Relaxed structures: Im-3m Fe(110) on Amm2 KNbO3(010)

4 cells of Fe(110) on 1 of KNbO3(010), with [1-10] along [100]; the film is strained by −0.1% and −1.8% in the plane and +1.1% along its normal. The learned potential PET-MAD placed the film on the substrate, for up to three pairs of terminations. DFT then relaxed up to 6 Å on each side of the interface, with the rest of the substrate held and the rest of the film rigid, and the same atoms of each slab alone.

The interface (Fe24K7Nb7O21), relaxed in r2SCAN+rVV10:
59
Lattice="3.9654 0 0 0 5.7014 0 0 0 44.8" pbc="T T F"
O 1.984 1.568 6.81
K 0.002 0.03 7.776
O 0 3.104 8.066
Nb 1.982 2.7 8.165
O 1.983 4.515 9.395
O 1.982 1.567 9.598
O 3.964 0.091 10.936
Nb 1.997 5.601 10.912
K 0.003 2.858 10.961
O 1.983 4.355 12.328
O 1.983 1.504 12.353
Nb 1.983 2.756 13.761
O 0 2.938 13.761
K 0 5.684 13.761
O 1.983 1.504 15.17
O 1.983 4.355 15.195
O 0 0.087 16.603
K 0 2.833 16.603
Nb 1.983 5.606 16.603
O 1.983 1.504 18.037
O 1.983 4.355 18.011
Nb 1.983 2.756 19.445
O 0 2.938 19.445
K 0 5.684 19.445
O 1.985 1.443 20.863
O 1.985 4.296 20.933
Nb 1.99 5.668 22.233
O 0.005 0.042 22.305
K 0.005 2.859 22.269
O 1.991 1.477 23.727
O 1.993 4.33 23.82
K 0.002 0.057 24.939
Nb 1.983 2.836 25.053
O 0.014 2.97 25.212
O 1.963 1.264 26.485
Fe 0.155 3.962 27.737
Fe 0.169 1.09 27.838
Fe 2.137 5.388 27.758
Fe 2.136 2.571 27.867
Fe 2.16 1.125 29.844
Fe 0.176 2.569 29.829
Fe 2.159 3.998 29.804
Fe 0.174 5.399 29.82
Fe 0.186 1.133 31.843
Fe 2.169 2.57 31.844
Fe 0.186 3.992 31.842
Fe 2.168 5.404 31.85
Fe 2.174 1.134 33.877
Fe 0.192 2.559 33.877
Fe 2.174 3.985 33.877
Fe 0.192 5.41 33.877
Fe 0.192 1.134 35.917
Fe 2.174 2.559 35.917
Fe 0.192 3.985 35.917
Fe 2.174 5.41 35.917
Fe 2.174 1.134 37.957
Fe 0.192 2.559 37.957
Fe 2.174 3.985 37.957
Fe 0.192 5.41 37.957

The strained slab of Im-3m Fe(110) alone (Fe24), relaxed in r2SCAN+rVV10:
24
Lattice="3.9654 0 0 0 5.7014 0 0 0 24" pbc="T T F"
Fe 0.255 0.997 6.911
Fe 2.238 2.423 6.911
Fe 0.255 3.848 6.911
Fe 2.238 5.273 6.911
Fe 2.238 0.997 8.932
Fe 0.255 2.423 8.932
Fe 2.238 3.848 8.932
Fe 0.255 5.273 8.932
Fe 0.255 0.997 10.973
Fe 2.238 2.423 10.973
Fe 0.255 3.848 10.973
Fe 2.238 5.273 10.973
Fe 2.238 0.997 13.02
Fe 0.255 2.423 13.02
Fe 2.238 3.848 13.02
Fe 0.255 5.273 13.02
Fe 0.255 0.997 15.06
Fe 2.238 2.423 15.06
Fe 0.255 3.848 15.06
Fe 2.238 5.273 15.06
Fe 2.238 0.997 17.101
Fe 0.255 2.423 17.101
Fe 2.238 3.848 17.101
Fe 0.255 5.273 17.101
